Relaxed structures: amorphous Hf48Ti22La20Ba10 oxide

A learned potential made each cell by melting and quenching, and DFT then relaxed it at 0 K.

A cell of the glass, with its volume free (Ba3Hf17La8O65Ti8), relaxed in r2SCAN+rVV10:
101
Lattice="11.1617 0 0 0 11.1617 0 0 0 11.1617" pbc="T T T"
O 2.993 5.943 0.111
O 10.654 4.444 0.278
O 1.383 1.982 0.391
O 4.522 1.167 0.456
O 5.329 6.928 0.531
Hf 5.473 10.664 0.486
O 8.06 7.504 0.554
O 7.374 0.715 0.721
Ti 9.081 5.999 0.71
O 1.916 8.315 0.845
La 7.11 3.135 0.909
Hf 10.949 2.614 1.29
Hf 4.466 5.216 1.463
La 1.147 6.03 1.49
O 4.27 9.1 1.551
O 2.732 4.182 1.864
O 8.141 5.094 2.022
O 1.965 10.979 1.983
O 10.021 0.834 2.223
La 3.27 1.94 2.293
O 10.138 6.654 2.257
La 6.533 7.923 2.398
O 5.299 3.531 2.467
O 8.584 9.485 2.538
O 6.065 10.528 2.472
Hf 2.5 9.09 2.65
Hf 7.967 0.261 2.676
Ti 0.386 0.116 3.024
O 10.432 3.794 3.048
O 0.359 9.394 3.033
O 1.017 2.01 3.062
O 7.468 2.196 3.091
O 5.144 6.177 3.12
O 2.058 7.224 3.394
Hf 9.837 8.413 3.64
Hf 9.295 5.35 3.787
Ti 5.985 3.008 4.084
O 8.173 7.104 4.106
O 4.874 1.528 4.209
O 3.341 10.188 4.216
Hf 5.375 10.429 4.509
O 5.563 8.426 4.62
O 7.337 11.111 4.626
Hf 11.035 2.552 4.723
O 7.659 4.334 4.682
O 10.625 6.781 4.747
O 0.15 0.449 4.773
O 5.023 4.218 5.127
O 1.348 5.02 5.149
Ti 1.352 6.771 5.112
Hf 5.103 6.295 5.152
O 9.597 9.325 5.377
O 9.277 1.811 5.642
O 10.037 4.298 5.69
O 1.443 8.886 5.713
O 3.314 6.651 5.857
Ti 8.401 3.425 6.063
O 1.11 2.716 6.183
Ti 2.903 9.899 6.18
O 6.822 2.226 6.313
O 4.794 10.797 6.377
Ba 3.624 2.299 6.456
Hf 7.812 0.333 6.574
La 8.367 7.557 6.58
O 6.254 6.448 6.762
La 11.021 10.414 6.821
O 7.409 9.599 6.913
O 0.893 6.679 7.132
Hf 0.639 4.497 7.166
O 2.055 11.139 7.154
O 3.508 8.743 7.431
O 8.114 3.93 7.831
Hf 2.88 6.845 7.858
O 9.226 0.432 8.05
O 2.482 4.792 7.977
Ti 6.661 2.532 8.23
O 10.096 8.469 8.335
La 5.596 9.335 8.289
O 6.66 0.656 8.388
O 5.15 3.352 8.457
O 10.366 5.466 8.518
O 0.105 3.131 8.625
Ti 11.16 7.12 8.924
O 7.525 7.638 8.884
O 4.432 7.076 9.149
La 6.273 5.684 9.29
O 1.732 7.673 9.387
Hf 9.652 3.708 9.597
O 7.729 2.527 9.765
Hf 8.396 0.508 9.994
Ba 2.918 3.437 10.099
Hf 8.767 8.557 10.151
O 4.243 9.757 10.237
O 7.11 9.95 10.31
O 8.255 5 10.517
O 9.783 10.294 10.466
O 10.334 7.158 10.622
Ba 1.282 10.627 10.61
O 9.73 2.018 10.929
Hf 3.671 7.87 10.975
O 5.344 4.274 11.092

A cell of the glass, with its volume free (Ba4Hf17La6O63Ti8), relaxed in r2SCAN+rVV10:
98
Lattice="11.1481 0 0 0 11.1481 0 0 0 11.1481" pbc="T T T"
O 5.445 1.03 0.021
Hf 10.253 6.531 0.185
O 9.622 8.589 0.244
O 6.22 8.802 0.229
O 5.748 5.667 0.262
O 2.595 0.973 0.458
O 4.078 3.6 0.548
O 8.548 5.586 0.752
La 1.778 3.454 0.92
O 8.338 0.28 1.021
Hf 10.09 1.304 0.98
O 3.101 9.519 0.986
O 0.314 10.894 0.956
Hf 6.943 7.147 1.186
O 6.674 3.105 1.341
Ti 5.398 4.313 1.569
Hf 6.692 1.074 1.655
Ti 2.005 10.906 1.747
O 0.081 7.213 1.778
O 5.6 10.588 2.046
O 10.952 2.635 2.214
La 2.426 7.441 2.239
O 5.199 7.629 2.456
La 10.14 9.279 2.481
O 1.925 5.032 2.643
O 6.638 5.566 2.635
O 7.935 8.122 2.704
Ba 8.721 4.01 2.837
O 1.501 9.566 3.149
O 1.988 0.95 3.205
O 9.824 0.462 3.26
O 4.533 4.281 3.309
O 6.898 1.651 3.589
Hf 5.88 9.264 3.587
Ti 5.299 6.051 3.875
Hf 0.092 1.81 4.116
O 9.37 5.852 4.319
O 3.562 6.581 4.259
Ti 8.394 7.262 4.435
O 4.215 9.765 4.388
Hf 2.397 4.859 4.586
O 6.349 7.532 4.705
O 9.502 8.643 4.816
Hf 2.428 10.663 4.754
O 9.551 2.492 4.936
O 7.295 10.155 4.922
Hf 8.234 0.952 4.961
O 1.089 3.34 4.994
La 5.256 2.696 5.378
O 6.009 5.148 5.429
O 0.622 0.397 5.555
O 3.503 0.923 5.708
O 1.423 6.19 5.815
O 3.489 3.997 6.079
O 7.05 1.709 6.347
O 2.338 9.296 6.27
O 8.205 7.149 6.433
O 9.207 0.025 6.602
Hf 6.119 6.772 6.648
Ti 2.434 7.507 6.641
Hf 8.384 9.234 6.558
Ba 10.238 5.406 6.874
O 4.144 7.013 6.9
La 2.091 2.499 7.202
O 6.314 8.8 7.191
O 10.578 9.111 7.315
Ti 10.984 10.849 7.25
La 4.335 10.502 7.553
O 1.527 0.35 8.001
O 4.562 1.581 8.12
O 11.109 3.19 8.181
O 2.055 7.487 8.407
O 6.343 6.226 8.551
O 8.313 9.309 8.655
Ba 7.75 1.149 8.854
O 8.937 4.472 9.078
O 10.443 11.088 9.102
Ba 3.826 5.587 9.285
Hf 6.54 8.432 9.322
O 10.507 7.024 9.392
O 5.932 10.42 9.353
O 2.714 3.14 9.466
O 5.994 3.609 9.544
Hf 10.144 8.95 9.513
O 4.428 8.288 9.585
O 3.225 10.49 9.699
Ti 10.39 3.452 9.807
Hf 4.498 2.37 9.937
Hf 1.319 0.232 9.993
Hf 7.327 5.109 10.016
Ti 2.571 8.404 9.968
O 0.953 9.373 10.083
O 7.716 7.133 10.341
O 0.326 1.956 10.676
O 9.063 2.517 10.863
O 0.066 4.711 10.902
O 2.473 7 11.061
Hf 4.805 10.213 11.124

A cell of the glass, with its volume free (Ba4Hf17La8O64Ti7), relaxed in r2SCAN+rVV10:
100
Lattice="11.1601 0 0 0 11.1601 0 0 0 11.1601" pbc="T T T"
O 7.78 5.9 0.019
Hf 0.121 5.276 0.499
Ti 6.159 5.19 0.58
O 4.741 6.544 0.558
La 3.161 10.127 0.74
O 5.075 0.871 0.838
Ba 9.818 10.514 0.806
Ti 4.028 2.534 0.938
O 6.102 3.418 0.888
Ti 8.992 7.234 0.909
O 10.105 3.697 0.986
O 10.818 7.719 0.98
O 2.43 1.527 1.232
O 3.326 4.187 1.36
O 8.067 8.502 1.749
O 9.375 6.064 2.328
O 1.005 5.228 2.359
O 6.367 5.918 2.418
O 3.038 8.404 2.39
Hf 4.609 7.064 2.493
O 5.494 8.85 2.729
Ba 6.778 1.909 2.865
O 8.388 11.039 2.901
O 10.667 1.343 2.955
O 0.451 10.255 3.005
O 3.242 10.979 3.037
Hf 1.548 0.931 3.07
Ti 2.752 4.347 3.103
La 10.521 3.665 3.221
La 0.713 7.841 3.158
O 4.401 3.227 3.457
O 3.267 6.046 3.534
Hf 7.32 9.431 3.546
O 1.618 2.916 3.69
Hf 7.935 5.915 3.784
O 8.388 3.983 3.974
O 9.561 8.791 4.018
Hf 4.028 9.574 4.156
Hf 9.963 10.909 4.186
O 5.756 10.702 4.337
O 7.285 7.753 4.749
O 6.407 5.308 5.039
O 4.674 7.682 5.009
O 2.182 8.832 4.953
O 1.62 0.679 5.08
Hf 4.965 3.826 5.318
O 0.593 6.662 5.271
O 6.543 2.488 5.385
O 2.968 4.472 5.39
O 8.054 10.223 5.432
O 9.12 6.29 5.506
O 9.718 1.279 5.622
O 10.759 4.106 6.038
O 10.725 9.903 5.993
Hf 9.031 8.527 6.065
La 1.671 2.746 6.232
La 2.763 6.7 6.21
Hf 6.048 6.933 6.266
Hf 1.549 10.218 6.273
La 5.887 0.548 6.392
La 8.481 3.425 6.369
O 3.77 10.41 6.382
Ti 10.692 5.922 6.474
O 4.276 2.509 6.732
O 5.174 5.111 7.061
Ti 10.01 0.485 7.275
O 7.507 7.888 7.382
O 0.692 0.559 7.598
O 10.007 7.392 7.7
O 4.682 7.757 7.701
O 0.977 5.842 7.785
O 1.965 8.986 7.864
O 8.976 10.185 7.929
O 8.36 4.956 8.145
O 9.393 1.874 8.198
Hf 3.869 9.574 8.348
O 2.464 3.387 8.372
Hf 4.543 3.712 8.501
O 5.83 10.422 8.458
O 6.12 2.261 8.705
O 3.491 5.582 8.884
Hf 8.454 6.67 9.07
Ti 1.746 5.009 9.196
Hf 7.573 9.577 9.217
O 3.688 0.033 9.586
Hf 4.81 6.89 9.688
O 6.649 7.749 9.672
La 0.424 8.17 9.692
Ba 1.419 1.506 9.933
O 5.74 4.978 9.866
Hf 5.524 0.856 10
O 3.743 8.55 10.109
Ba 8.476 3.291 10.197
O 9.05 8.541 10.217
O 4.085 2.597 10.301
O 0.703 3.93 10.258
O 10.007 6.13 10.287
O 7.38 11.148 10.444
O 1.574 6.316 10.552
O 1.048 10.114 10.882

A cell of the glass, with its volume free (Ba3Hf17La6O62Ti8), relaxed in r2SCAN+rVV10:
96
Lattice="10.9852 0 0 0 10.9852 0 0 0 10.9852" pbc="T T T"
O 5.058 7.154 0.026
O 9.866 4.417 0.139
O 6.663 10.757 0.135
Hf 1.221 1.43 0.345
O 8.415 6.561 0.428
O 1.42 10.294 0.453
Hf 4.728 0.201 0.68
O 4.899 4.535 0.894
Ti 8.651 8.319 1.048
O 8.419 2.449 1.094
Hf 6.411 6.007 1.139
O 5.717 2.034 1.155
Hf 3.36 7.434 1.19
O 1.84 5.985 1.319
O 2.986 0.988 1.536
O 3.961 9.436 1.59
Hf 7.406 0.805 1.747
O 8.614 10.132 1.725
O 0.731 2.695 1.782
O 7.032 7.926 1.793
La 3.002 3.738 2.064
O 10.216 8.222 2.143
Ti 2.351 10.202 2.321
O 1.978 8.364 2.494
La 9.709 3.668 2.568
O 4.505 6.551 2.627
O 5.798 0.144 2.701
O 7.157 5.179 2.864
Hf 0.726 6.831 2.882
O 0.594 10.939 2.937
O 8.758 0.962 3.334
Hf 9.817 10.032 3.302
O 10.091 5.819 3.55
Ba 5.724 8.814 3.703
O 1.959 5.409 3.859
O 2.844 10.676 4.031
O 2.476 2.493 4.166
O 4.935 4.13 4.229
Ti 1.283 1.166 4.347
O 8.747 8.683 4.443
O 10.791 2.355 4.478
Ti 6.678 4.729 4.538
O 8.097 3.345 4.613
Hf 3.783 6.065 4.558
Ba 4.9 1.515 4.808
O 0.459 7.822 4.757
O 3.554 7.936 4.976
Ti 8.876 1.686 5.118
Hf 9.691 6.898 5.246
O 9.95 10.862 5.322
O 7.936 5.932 5.589
O 5.6 6.143 5.553
O 7.445 0.69 5.816
La 1.234 3.93 5.861
La 2.047 9.196 5.948
O 1.473 0.681 6.095
O 6.554 8.955 6.121
Hf 8.346 9.844 6.141
O 3.104 5.232 6.336
O 10.339 5.325 6.39
O 6.604 3.893 6.628
O 9.459 2.456 6.745
O 3.999 2.589 6.994
Hf 8.6 4.327 6.97
O 9.015 8.006 7.013
Hf 6.745 7.162 7.062
Hf 4.778 4.501 7.191
La 10.875 0.954 7.888
O 3.165 8.883 7.943
O 1.378 3.111 8.033
O 5.071 6.417 8.025
O 8.885 10.399 8.024
O 7.844 5.873 8.233
O 0.426 9.403 8.469
O 6.421 8.546 8.661
Hf 3.114 2.336 8.792
O 9.347 4 8.835
Ti 9.742 8.605 8.763
La 6.65 10.966 8.93
O 4.386 4.014 9.118
O 1.965 0.678 9.247
Hf 4.603 7.98 9.218
O 10.132 6.855 9.302
O 7.433 2.2 9.605
Hf 2.141 9.637 9.625
O 4.736 1.449 9.83
Ba 1.184 5.252 9.776
Ti 8.792 5.597 9.87
O 4.226 9.934 10.025
O 10.44 1.611 10.22
O 2.608 7.721 10.268
O 8.954 9.01 10.306
Ti 9.047 2.823 10.366
Hf 5.736 3.24 10.531
O 7.136 4.71 10.591
O 2.388 2.956 10.685

A cell of the glass, with its volume free (Ba4Hf17La8O66Ti8), relaxed in r2SCAN+rVV10:
103
Lattice="11.4519 0 0 0 11.4519 0 0 0 11.4519" pbc="T T T"
Hf 8.715 7.172 0.033
O 7.326 3.369 0.313
Ti 2.289 3.543 0.385
Hf 0.622 6.337 0.373
O 1.302 9.44 0.744
Ti 11.305 1.27 0.838
O 10.045 11.343 1.041
O 10.186 5.855 1.144
O 9.381 8.741 1.068
Hf 5.513 8.996 1.164
Hf 8.958 4.124 1.284
O 7.694 5.959 1.284
O 3.624 8.278 1.26
Ba 5.447 1.419 1.405
O 3.128 2.563 1.504
O 10.562 2.979 1.537
O 1.65 4.908 1.587
O 0.842 7.312 2.151
O 6.2 10.457 2.241
O 0.811 1.058 2.298
O 7.93 1.729 2.439
O 5.91 7.525 2.559
La 8.412 10.82 2.564
O 5.384 4.294 2.695
Hf 2.085 9.061 2.671
O 8.389 4.414 3.212
Hf 6.687 5.856 3.256
Ti 1.955 6.06 3.272
La 10.055 7.182 3.273
O 3.457 10.329 3.335
La 0.81 3.086 3.442
O 2.8 7.527 3.836
O 9.303 9.226 3.848
O 0.816 9.766 4.035
O 2.895 4.689 4.074
O 0.419 5.579 4.131
Hf 8.226 2.517 4.181
Ti 4.622 3.976 4.317
O 10.212 2.582 4.539
O 7.867 6.861 4.558
O 3.525 2.344 4.821
Ba 5.181 8.862 4.77
O 8 0.373 4.879
O 6.417 3.185 4.888
O 5.327 5.712 4.868
La 2.348 0.028 4.968
O 10.264 7.165 5.581
La 10.397 9.992 5.601
O 0.228 0.564 5.95
O 0.909 3.237 5.863
Ti 8.573 7.053 6.289
O 8.438 2.543 6.412
O 3.228 7.046 6.519
O 3.282 10.011 6.494
Hf 10.557 2.17 6.55
La 0.342 5.533 6.564
Hf 2.786 2.947 6.653
O 4.647 4.07 6.663
Hf 7.675 0.472 6.836
Ti 4.73 6.126 6.804
Hf 6.68 3.522 6.919
O 6.001 7.394 6.855
O 7.813 5.347 7.023
O 8.541 8.673 7.011
O 0.482 9.159 7.178
O 9.588 0.421 7.413
O 2.721 1.236 7.494
O 6.188 1.695 7.454
Hf 2.537 8.622 7.641
O 6.528 10.471 7.558
O 2.127 4.453 7.818
O 10.213 4.079 7.917
O 9.954 6.596 8.015
O 0.21 2.173 8.333
O 1.287 6.932 8.343
La 0.456 11.416 8.565
Ti 8.786 5.189 8.71
O 4.554 5.927 8.697
Hf 11.053 8.12 8.716
La 6.553 8.546 8.757
Ba 4.625 0.209 8.867
O 7.34 3.748 8.953
O 3.986 8.71 9.057
Hf 2.641 5.589 9.335
O 1.503 9.36 9.438
O 10.204 9.766 9.527
O 7.945 6.657 9.632
Hf 11.015 3.349 9.791
Ti 7.806 2.426 10.271
O 6.662 1.126 10.386
O 9.609 2.008 10.429
O 9.425 4.64 10.438
O 0.831 4.913 10.356
O 3.482 4.176 10.595
O 10.845 7.576 10.713
O 0.427 0.074 10.868
O 2.362 6.972 10.864
Hf 2.909 8.979 10.908
O 0.936 2.49 11.123
Ba 5.729 5.333 11.05
O 4.495 10.226 11.239
O 6.845 8.235 11.3
Hf 10.887 9.831 11.439

A cell of the glass, with its volume free (Ba4Hf17La6O63Ti8), relaxed in r2SCAN+rVV10:
98
Lattice="11.1557 0 0 0 11.1557 0 0 0 11.1557" pbc="T T T"
La 3.948 10.52 0.113
O 8.932 4.866 0.215
Hf 2.54 6.122 0.29
O 0.74 5.071 0.435
O 7.28 6.892 0.368
Ti 0.729 0.176 0.473
O 2.212 1.218 0.65
O 1.385 7.851 0.636
O 6.384 3.224 0.784
O 5.801 8.882 0.758
Hf 7.048 5.091 1.315
O 3.22 4.44 1.394
O 5.019 0.992 1.523
Hf 10.409 5.944 1.486
Ba 8.38 8.936 1.695
O 0.385 10.076 1.857
O 8.094 1.162 2.146
O 3.438 9.483 2.21
O 8.54 6.288 2.321
O 3.069 6.891 2.322
Hf 4.82 8.001 2.275
Ba 1.193 2.96 2.406
O 5.573 6.073 2.386
Hf 1.571 8.584 2.5
Hf 6.263 2.068 2.556
O 0.158 7.162 2.978
O 7.409 3.997 3.116
O 10.443 4.746 3.178
Hf 3.937 5.027 3.196
O 10.917 1.077 3.471
O 4.842 3.28 3.466
Ti 9.11 0.8 3.601
O 2.493 0.946 3.956
O 5.484 8.633 3.978
O 2.102 4.732 4.055
O 8.73 10.209 4.057
Hf 8.468 5.384 4.16
O 6.126 0.993 4.428
O 1.918 9.618 4.35
Ti 0.994 0.258 4.586
O 8.2 7.423 4.581
La 4.257 10.597 4.62
Hf 0.391 5.798 4.689
O 8.562 1.684 5.036
O 4.599 5.628 5.105
O 2.119 6.943 5.176
Hf 9.333 8.86 5.549
O 9.86 5.078 5.583
O 10.879 7.557 5.7
La 5.701 3.337 5.809
O 11.142 10.115 5.815
Ti 7.343 0.425 5.905
O 7.334 5.037 5.93
Ti 2.877 5.388 6.025
La 6.1 7.475 6.015
O 1.092 1.364 6.091
Hf 1.433 8.633 6.093
O 3.374 3.521 6.153
O 6.14 10.16 6.447
O 1.116 4.958 6.524
O 3.546 8.673 6.584
O 3.931 0.789 6.804
O 8.769 10.626 6.78
Ti 2.594 2.051 6.885
O 8.194 8.125 7.04
O 6.692 1.524 7.142
Hf 8.975 4.779 7.401
O 3.369 6.003 7.672
Ba 10.929 0.663 8.148
O 1.42 8.808 8.113
Hf 5.358 0.108 8.199
O 9.864 3.242 8.211
O 5.214 3.755 8.265
O 1.927 2.406 8.485
O 10.083 6.065 8.538
O 5.345 7.08 8.55
Hf 3.359 8.014 8.493
Hf 8.236 9.56 8.488
La 0.913 4.593 8.838
O 7.624 5.124 8.82
Ti 4.725 5.24 8.975
O 4.493 9.626 9.041
O 7.145 11.033 9.226
O 10.013 9.48 9.274
O 1.688 6.825 9.546
O 7.458 8.091 9.576
O 4.612 1.07 9.731
O 3.149 4.734 9.943
Hf 8.643 6.395 9.97
Hf 0.456 8.393 10
Ba 8.232 2.294 10.261
O 1.419 10.154 10.4
Ti 5.841 7.478 10.453
O 5.537 5.524 10.689
O 3.902 7.594 10.704
O 10.539 1.086 10.936
La 4.13 2.826 11.043
O 10.061 7.424 11.151
